Relaxed structures: Pnnm In4Se3(010) on Fd-3m ZnAl2O4(100)

2 cells of In4Se3(010) on 3 of ZnAl2O4(100), with [001] along [001]; the film is strained by −1.3% and −2.3% in the plane and +2.3% along its normal. The learned potential PET-MAD placed the film on the substrate, for up to three pairs of terminations. DFT then relaxed up to 6 Å on each side of the interface, with the rest of the substrate held and the rest of the film rigid, and the same atoms of each slab alone.

The interface (54 Al, 48 In, 108 O, 36 Se and 27 Zn atoms), relaxed in r2SCAN+rVV10:
273
Lattice="5.7 5.7 0 -11.4001 5.7 0 0 0 60.48" pbc="T T F"
O -4.478 3.282 7.676
O 1.222 3.282 7.676
O -4.478 8.982 7.676
O -7.201 5.044 8.168
O -1.501 5.044 8.168
O 4.199 5.044 8.168
Al -5.814 4.091 8.257
Al -0.114 4.091 8.257
Al -5.814 9.791 8.257
Zn -3.327 2.898 9.064
Zn 2.373 2.899 9.064
Zn -3.327 8.599 9.064
Al -7.213 5.674 9.89
Al -1.512 5.674 9.89
Al 4.188 5.674 9.89
O -0.05 1.139 9.971
O -5.626 4.367 10.032
O 0.074 4.367 10.032
O -5.75 6.839 9.971
O -0.05 6.839 9.971
O -5.626 10.068 10.032
O -8.644 6.97 10.097
O -2.944 6.97 10.097
O 2.756 6.97 10.097
O -8.665 4.435 10.258
O -2.965 4.435 10.258
O 2.735 4.435 10.258
Al -10.079 5.715 10.317
Al -4.379 5.715 10.317
Al 1.321 5.715 10.317
Zn -0.014 2.701 11.099
Zn -5.714 8.401 11.099
Zn -0.014 8.401 11.099
O -7.32 5.708 11.96
O -1.62 5.708 11.96
O 4.08 5.708 11.96
Al -2.834 1.433 12.122
Al -8.548 4.278 12.123
Al -2.848 4.278 12.123
Al 2.852 4.278 12.123
O -9.825 5.733 12.105
O -4.126 5.733 12.105
O 1.575 5.733 12.105
Al -8.534 7.133 12.122
Al -2.834 7.133 12.122
O -4.121 2.838 12.231
O -1.586 2.848 12.222
O 1.579 2.838 12.231
O -7.286 8.548 12.222
O -4.121 8.538 12.231
O -1.586 8.548 12.222
Zn -5.779 5.7 13.137
Zn -0.079 5.7 13.137
Zn 5.621 5.7 13.137
O -2.85 1.587 14.021
O -2.85 4.113 14.021
O 2.85 4.113 14.021
O -8.55 7.287 14.021
O -2.85 7.287 14.021
O -2.85 9.813 14.021
Al -4.275 2.85 14.136
Al -1.425 2.85 14.136
Al 1.425 2.85 14.136
Al -7.125 8.55 14.136
Al -4.275 8.55 14.136
Al -1.425 8.55 14.136
O 0 1.587 14.25
O -5.7 4.113 14.25
O 0 4.113 14.25
O -5.7 7.287 14.25
O 0 7.287 14.25
O -5.7 9.813 14.25
Zn -8.55 5.7 15.143
Zn -2.85 5.7 15.143
Zn 2.85 5.7 15.143
O -4.437 2.85 16.037
O -1.263 2.85 16.037
O 1.263 2.85 16.037
O -6.963 8.55 16.037
O -4.437 8.55 16.037
O -1.263 8.55 16.037
Al 0 1.425 16.151
Al -5.7 4.275 16.151
Al 0 4.275 16.151
Al -5.7 7.125 16.151
Al 0 7.125 16.151
Al -5.7 9.975 16.151
O -10.137 5.7 16.266
O -6.963 5.7 16.266
O -4.437 5.7 16.266
O -1.263 5.7 16.266
O 1.263 5.7 16.266
O 4.437 5.7 16.266
Zn -2.85 2.85 17.159
Zn 2.85 2.85 17.159
Zn -2.85 8.55 17.159
O 0 1.263 18.052
O -5.7 4.437 18.052
O 0 4.437 18.052
O -5.7 6.963 18.052
O 0 6.963 18.052
O -5.7 10.137 18.052
Al -9.975 5.7 18.166
Al -7.125 5.7 18.166
Al -4.275 5.7 18.166
Al -1.425 5.7 18.166
Al 1.425 5.7 18.166
Al 4.275 5.7 18.166
O -8.55 4.437 18.281
O -2.85 4.437 18.281
O 2.85 4.437 18.281
O -8.55 6.963 18.281
O -2.85 6.963 18.281
O 2.85 6.963 18.281
Zn -5.7 2.85 19.174
Zn 0 2.85 19.174
Zn -5.7 8.55 19.174
O -9.813 5.7 20.067
O -7.287 5.7 20.067
O -4.113 5.7 20.067
O -1.587 5.7 20.067
O 1.587 5.7 20.067
O 4.113 5.7 20.067
Al -2.85 1.425 20.182
Al -8.55 4.275 20.182
Al -2.85 4.275 20.182
Al 2.85 4.275 20.182
Al -8.55 7.125 20.182
Al -2.85 7.125 20.182
O -4.113 2.85 20.296
O -1.587 2.85 20.296
O 1.587 2.85 20.296
O -7.287 8.55 20.296
O -4.113 8.55 20.296
O -1.587 8.55 20.296
Zn -5.701 5.649 21.196
Zn 0.002 5.66 21.201
Zn -5.702 11.304 21.165
O -2.847 1.59 22.096
O -2.84 4.111 22.105
O 2.848 4.112 22.091
O -8.539 7.276 22.061
O -2.847 7.27 22.092
O -2.854 9.815 22.089
O -0.018 1.563 22.172
Al 1.435 2.831 22.164
Al -4.27 2.851 22.227
Al -1.415 2.864 22.189
O -5.716 7.29 22.248
Al -1.449 8.549 22.209
Al -7.143 8.557 22.22
Al -4.281 8.561 22.205
O 0.028 4.085 22.343
O -0.016 7.286 22.285
O -5.706 4.077 22.358
O -5.726 9.783 22.353
Zn -8.458 5.713 23.204
Zn 2.96 5.687 23.209
Zn -2.701 5.683 23.258
Al 0.007 1.296 23.961
O 1.286 2.672 24
Al -5.715 7.07 24.059
Al -0.052 7.06 24.113
O -4.45 8.497 24.077
O -1.198 2.748 24.151
O -4.445 2.799 24.167
O -6.87 5.708 24.242
O -7.003 8.487 24.25
O -1.327 8.482 24.189
Al 0.116 4.178 24.335
Al -5.745 4.26 24.302
O -1.107 5.6 24.344
O -10.094 5.693 24.319
O -4.373 5.702 24.309
O 4.537 5.685 24.287
O 1.329 5.815 24.32
Al -5.764 9.913 24.378
Zn -2.776 2.433 25.228
Zn -2.98 8.373 25.401
Zn 2.563 2.626 25.508
O 1.093 4.027 26.073
Al -9.693 5.442 26.062
Al -4.183 5.573 26.114
Al 1.581 5.671 26.105
O -5.56 4.502 26.15
O -5.289 9.999 26.208
O -4.111 7.24 26.516
O -8.844 6.793 26.633
O 2.816 6.757 26.623
Se -2.469 4.189 27.02
Se -0.197 7.186 27.017
In -7.344 4.48 27.233
In -5.767 8.35 27.676
In -3.696 2.235 28.345
In -1.263 5.686 28.849
Se -5.846 4.353 29.472
Se -3.124 7.447 29.557
In -3.198 1.742 31.048
In -0.346 4.602 31.189
In -4.577 5.991 31.242
In -1.661 8.821 31.317
Se -8.491 7.023 31.474
Se -5.61 9.87 31.506
Se -2.843 4.175 32.195
Se 0.11 7.067 32.282
In 4.135 5.822 32.633
In 1.304 2.943 32.67
In -9.004 4.73 32.842
In -6.207 7.567 32.824
Se -0.265 1.669 34.399
Se 2.585 4.519 34.399
In -3.846 2.479 34.708
In -0.995 5.33 34.708
Se -5.932 4.481 34.794
Se -3.082 7.33 34.794
In -9.881 5.56 35.333
In -7.031 8.41 35.333
In -4.574 5.97 36.501
In -1.724 8.82 36.501
Se -8.518 7.046 37.039
Se -5.668 9.896 37.039
In 0.786 3.35 37.118
In 3.636 6.2 37.118
Se -2.79 4.161 37.445
Se 0.06 7.011 37.445
In -5.591 7.021 38.855
In -2.741 9.871 38.855
In -4.33 2.85 39.213
In -1.48 5.701 39.213
Se -0.343 1.748 39.545
Se 2.507 4.598 39.545
Se -6.042 4.6 40.189
Se -3.192 7.45 40.189
In -10.031 5.705 40.526
In -7.181 8.555 40.526
In 0.104 4.156 40.88
In 2.954 7.006 40.88
Se -8.491 7.017 42.296
Se -5.641 9.867 42.296
In -4.91 6.204 42.613
In -2.06 9.054 42.613
Se -2.822 4.206 42.7
Se 0.028 7.056 42.7
In 1.126 3.128 43.238
In 3.976 5.978 43.238
In -4.185 2.718 44.406
In -1.335 5.568 44.406
Se -0.231 1.636 44.944
Se 2.619 4.486 44.944
In -9.541 5.326 45.014
In -6.691 8.176 45.014
Se -5.97 4.522 45.349
Se -3.12 7.373 45.349
In -3.304 1.851 46.876
In -0.454 4.701 46.876
In -4.405 5.805 47.117
In -1.555 8.655 47.117
Se -8.406 6.977 47.457
Se -5.556 9.827 47.457
Se -2.731 4.127 48.203
Se 0.119 6.977 48.203
In 1.214 3.033 48.332
In 4.064 5.883 48.332
In -8.864 4.584 48.707
In -6.013 7.434 48.707
Se -0.228 1.629 50.165
Se 2.622 4.479 50.165
In -9.796 5.5 51.153
In -6.946 8.35 51.153
In 0.826 3.428 52.49
In 3.676 6.278 52.49
Se -8.539 7.092 52.807
Se -5.689 9.942 52.807

The strained slab of Pnnm In4Se3(010) alone (48 In and 36 Se atoms), relaxed in r2SCAN+rVV10:
84
Lattice="5.7 5.7 0 -11.4001 5.7 0 0 0 40.32" pbc="T T F"
Se -2.816 4.224 7.23
Se 0.034 7.074 7.23
In -4.837 6.239 7.54
In -1.987 9.089 7.54
In -4.1 2.657 8.883
In -1.25 5.507 8.883
Se -5.937 4.492 9.84
Se -3.087 7.342 9.84
In -3.166 1.733 11.321
In -0.315 4.583 11.321
In -4.496 5.902 11.685
In -1.646 8.752 11.685
Se -8.455 7.003 11.804
Se -5.605 9.853 11.804
Se -2.726 4.143 12.554
Se 0.124 6.993 12.554
In 1.291 2.965 12.935
In 4.141 5.815 12.935
In -9.023 4.72 13.137
In -6.173 7.57 13.137
Se -0.258 1.667 14.697
Se 2.592 4.517 14.697
In -3.839 2.477 15.006
In -0.989 5.327 15.006
Se -5.925 4.478 15.092
Se -3.075 7.328 15.092
In -9.875 5.557 15.63
In -7.025 8.407 15.63
In -4.568 5.967 16.799
In -1.718 8.817 16.799
Se -8.512 7.043 17.336
Se -5.662 9.893 17.336
In 0.793 3.348 17.416
In 3.643 6.198 17.416
Se -2.784 4.158 17.742
Se 0.066 7.008 17.742
In -5.584 7.018 19.153
In -2.734 9.868 19.153
In -4.324 2.848 19.511
In -1.474 5.698 19.511
Se -0.336 1.745 19.842
Se 2.514 4.595 19.842
Se -6.036 4.597 20.487
Se -3.186 7.447 20.487
In -10.024 5.703 20.824
In -7.175 8.553 20.824
In 0.111 4.154 21.177
In 2.961 7.004 21.177
Se -8.485 7.014 22.594
Se -5.635 9.864 22.594
In -4.903 6.201 22.91
In -2.054 9.051 22.91
Se -2.816 4.203 22.997
Se 0.034 7.053 22.997
In 1.132 3.125 23.536
In 3.982 5.975 23.536
In -4.178 2.716 24.704
In -1.328 5.566 24.704
Se -0.225 1.634 25.241
Se 2.625 4.484 25.241
In -9.534 5.323 25.311
In -6.684 8.173 25.311
Se -5.964 4.52 25.647
Se -3.114 7.37 25.647
In -3.297 1.848 27.174
In -0.447 4.698 27.174
In -4.399 5.802 27.414
In -1.549 8.652 27.414
Se -8.399 6.974 27.755
Se -5.549 9.825 27.755
Se -2.725 4.124 28.501
Se 0.125 6.974 28.501
In 1.221 3.03 28.629
In 4.071 5.88 28.629
In -8.857 4.581 29.004
In -6.007 7.431 29.004
Se -0.221 1.626 30.463
Se 2.629 4.476 30.463
In -9.789 5.497 31.451
In -6.939 8.347 31.451
In 0.832 3.426 32.788
In 3.682 6.276 32.788
Se -8.532 7.09 33.104
Se -5.682 9.94 33.104

The interface (54 Al, 48 In, 108 O, 36 Se and 27 Zn atoms), relaxed in r2SCAN+rVV10:
273
Lattice="5.7 5.7 0 -11.4001 5.7 0 0 0 60.48" pbc="T T F"
O -4.444 3.025 7.511
O 1.256 3.025 7.511
O -4.444 8.725 7.511
O -7.305 4.468 8.02
O -1.606 4.468 8.02
O 4.095 4.468 8.02
Al -5.773 3.745 8.186
Al -0.073 3.745 8.186
Al -5.773 9.445 8.186
Zn -2.972 3.066 8.652
Zn 2.728 3.066 8.652
Zn -2.972 8.767 8.652
O -0.095 1.133 9.689
Al -7.213 5.597 9.748
Al -1.513 5.597 9.748
Al 4.187 5.597 9.748
O -5.795 6.833 9.689
O -0.095 6.833 9.689
O -5.614 4.39 9.845
O 0.087 4.39 9.845
O -8.606 6.961 9.832
O -2.906 6.961 9.832
O 2.794 6.961 9.832
O -5.614 10.09 9.845
O -8.688 4.457 10.076
O -2.988 4.457 10.076
O 2.712 4.457 10.076
Al -10.061 5.763 10.059
Al -4.361 5.763 10.059
Al 1.339 5.763 10.059
Zn -0.001 2.673 10.895
Zn -5.701 8.373 10.895
Zn -0.001 8.373 10.895
O -7.317 5.708 11.752
O -1.617 5.708 11.752
O 4.083 5.708 11.752
Al -2.835 1.448 11.877
Al -8.576 4.289 11.914
Al -2.876 4.289 11.914
Al 2.824 4.289 11.914
O -9.843 5.772 11.863
O -4.143 5.772 11.863
O 1.557 5.772 11.863
Al -8.535 7.148 11.877
Al -2.835 7.148 11.877
O -4.133 2.847 12.022
O 1.567 2.847 12.022
O -1.588 2.855 12.003
O -4.133 8.547 12.022
O -7.288 8.555 12.003
O -1.588 8.555 12.003
Zn -5.771 5.702 12.923
Zn -0.071 5.702 12.923
Zn 5.629 5.703 12.923
O -2.85 1.587 13.804
O -2.85 4.113 13.804
O 2.85 4.113 13.804
O -8.55 7.287 13.804
O -2.85 7.287 13.804
O -2.85 9.813 13.804
Al -4.275 2.85 13.918
Al -1.425 2.85 13.918
Al 1.425 2.85 13.918
Al -7.125 8.55 13.918
Al -4.275 8.55 13.918
Al -1.425 8.55 13.918
O 0 1.587 14.033
O -5.7 4.113 14.033
O 0 4.113 14.033
O -5.7 7.287 14.033
O 0 7.287 14.033
O -5.7 9.813 14.033
Zn -8.55 5.7 14.926
Zn -2.85 5.7 14.926
Zn 2.85 5.7 14.926
O -4.437 2.85 15.819
O -1.263 2.85 15.819
O 1.263 2.85 15.819
O -6.963 8.55 15.819
O -4.437 8.55 15.819
O -1.263 8.55 15.819
Al 0 1.425 15.934
Al -5.7 4.275 15.934
Al 0 4.275 15.934
Al -5.7 7.125 15.934
Al 0 7.125 15.934
Al -5.7 9.975 15.934
O -10.137 5.7 16.048
O -6.963 5.7 16.048
O -4.437 5.7 16.048
O -1.263 5.7 16.048
O 1.263 5.7 16.048
O 4.437 5.7 16.048
Zn -2.85 2.85 16.941
Zn 2.85 2.85 16.941
Zn -2.85 8.55 16.941
O 0 1.263 17.834
O -5.7 4.437 17.834
O 0 4.437 17.834
O -5.7 6.963 17.834
O 0 6.963 17.834
O -5.7 10.137 17.834
Al -9.975 5.7 17.949
Al -7.125 5.7 17.949
Al -4.275 5.7 17.949
Al -1.425 5.7 17.949
Al 1.425 5.7 17.949
Al 4.275 5.7 17.949
O -8.55 4.437 18.063
O -2.85 4.437 18.063
O 2.85 4.437 18.063
O -8.55 6.963 18.063
O -2.85 6.963 18.063
O 2.85 6.963 18.063
Zn -5.7 2.85 18.956
Zn 0 2.85 18.956
Zn -5.7 8.55 18.956
O -9.813 5.7 19.85
O -7.287 5.7 19.85
O -4.113 5.7 19.85
O -1.587 5.7 19.85
O 1.587 5.7 19.85
O 4.113 5.7 19.85
Al -2.85 1.425 19.964
Al -8.55 4.275 19.964
Al -2.85 4.275 19.964
Al 2.85 4.275 19.964
Al -8.55 7.125 19.964
Al -2.85 7.125 19.964
O -4.113 2.85 20.079
O -1.587 2.85 20.079
O 1.587 2.85 20.079
O -7.287 8.55 20.079
O -4.113 8.55 20.079
O -1.587 8.55 20.079
Zn -5.699 5.695 20.938
Zn -0.014 0.018 20.951
Zn 0.012 5.736 20.987
O -2.857 1.527 21.906
O -2.865 4.089 21.852
O 2.854 4.148 21.9
O -8.53 7.319 21.869
O -2.853 7.29 21.867
O -2.834 9.806 21.862
O 0.063 1.622 22.024
Al -4.263 2.8 22.011
Al -1.46 2.777 21.975
Al 1.431 2.919 21.995
Al -4.261 8.533 21.964
Al -7.127 8.591 22.003
Al -1.41 8.559 21.989
O -5.632 9.797 22.019
O -0.1 4.112 22.059
O -5.708 4.152 22.104
O -5.697 7.267 22.088
O -0.048 7.31 22.126
Zn -8.46 5.717 22.867
Zn -2.9 5.678 22.873
Zn 2.925 5.557 23.352
Al 0.137 1.418 23.87
O -1.288 2.777 23.932
O -4.399 2.92 23.871
O 1.204 2.899 23.904
Al -0.192 4.272 23.894
O 4.783 5.737 23.94
Al -5.721 7.145 23.938
O -6.872 8.602 23.915
O -4.414 8.558 23.897
O -1.263 8.606 23.926
Al -5.583 10.027 23.867
Al -5.673 4.329 23.968
O 0.909 5.683 24.015
Al -0.032 7.231 24.14
O -9.899 5.733 24.24
O -6.963 5.716 24.232
O -4.451 5.761 24.23
O -1.57 5.583 24.329
Zn -2.826 8.563 25.124
Zn -2.815 2.652 25.233
Zn 2.877 3.09 25.344
O 2.843 4.923 25.32
Al -2.985 5.647 25.555
Al -8.495 5.778 25.556
Al 1.434 5.776 25.832
O 0.454 7.236 25.901
O -3.257 4.142 26.307
O -8.276 7.266 26.27
O -3.046 7.14 26.355
O -2.997 9.987 26.351
In -5.4 3.575 26.995
Se -2.054 1.192 27.148
Se 0.579 4.03 27.234
In -3.308 8.555 28.15
In -1.359 3.104 28.826
In 1.92 5.705 28.899
Se 0.126 7.655 29.479
Se -3.008 4.978 29.598
In -0.153 2.165 31.165
In -1.456 6.327 31.334
In -4.316 3.44 31.384
In 2.774 4.953 31.389
Se -8.236 4.585 31.623
Se -5.342 7.356 31.634
Se -2.556 1.727 32.446
Se 0.277 4.58 32.399
In -9.903 6.23 32.751
In -6.959 8.978 32.814
In -3.037 7.976 32.94
In -5.928 5.053 32.964
Se -8.551 7.725 34.531
Se -5.701 10.575 34.531
In -0.731 2.835 34.84
In 2.119 5.685 34.84
Se -2.818 4.836 34.926
Se 0.032 7.686 34.926
In -6.767 5.916 35.464
In -3.917 8.766 35.464
In -4.31 3.476 36.633
In -1.46 6.326 36.633
Se -8.254 4.551 37.17
In -10.35 6.556 37.249
Se -5.404 7.401 37.17
In -7.5 9.406 37.249
Se -2.526 1.667 37.577
Se 0.324 4.517 37.577
In -5.327 4.527 38.987
In -2.477 7.377 38.987
In -1.216 3.206 39.345
In 1.634 6.056 39.345
Se -8.629 7.803 39.676
Se -5.779 10.653 39.676
Se -2.928 4.956 40.321
Se -0.078 7.806 40.321
In -6.917 6.061 40.658
In -4.067 8.911 40.658
In 0.368 1.662 41.011
In 3.218 4.512 41.011
Se -8.227 4.523 42.428
Se -5.377 7.373 42.428
In -4.646 3.71 42.744
In -1.796 6.56 42.744
Se -2.558 1.711 42.832
Se 0.292 4.561 42.832
In -10.01 6.334 43.37
In -7.16 9.184 43.37
In -1.071 3.074 44.538
In 1.779 5.924 44.538
In -6.427 5.681 45.146
Se -8.517 7.692 45.075
In -3.577 8.531 45.146
Se -5.667 10.542 45.075
Se -2.856 4.878 45.481
Se -0.006 7.728 45.481
In -0.19 2.206 47.008
In 2.66 5.056 47.008
In -4.141 3.31 47.248
In -1.291 6.161 47.248
Se -8.142 4.483 47.589
Se -5.292 7.333 47.589
Se -2.467 1.632 48.335
Se 0.383 4.482 48.335
In -9.922 6.238 48.463
In -7.072 9.088 48.463
In -5.749 4.939 48.838
In -2.899 7.79 48.838
Se -8.514 7.684 50.297
Se -5.664 10.534 50.297
In -6.682 5.856 51.285
In -3.832 8.706 51.285
In -10.31 6.634 52.622
In -7.46 9.484 52.622
Se -8.275 4.598 52.938
Se -5.425 7.448 52.938
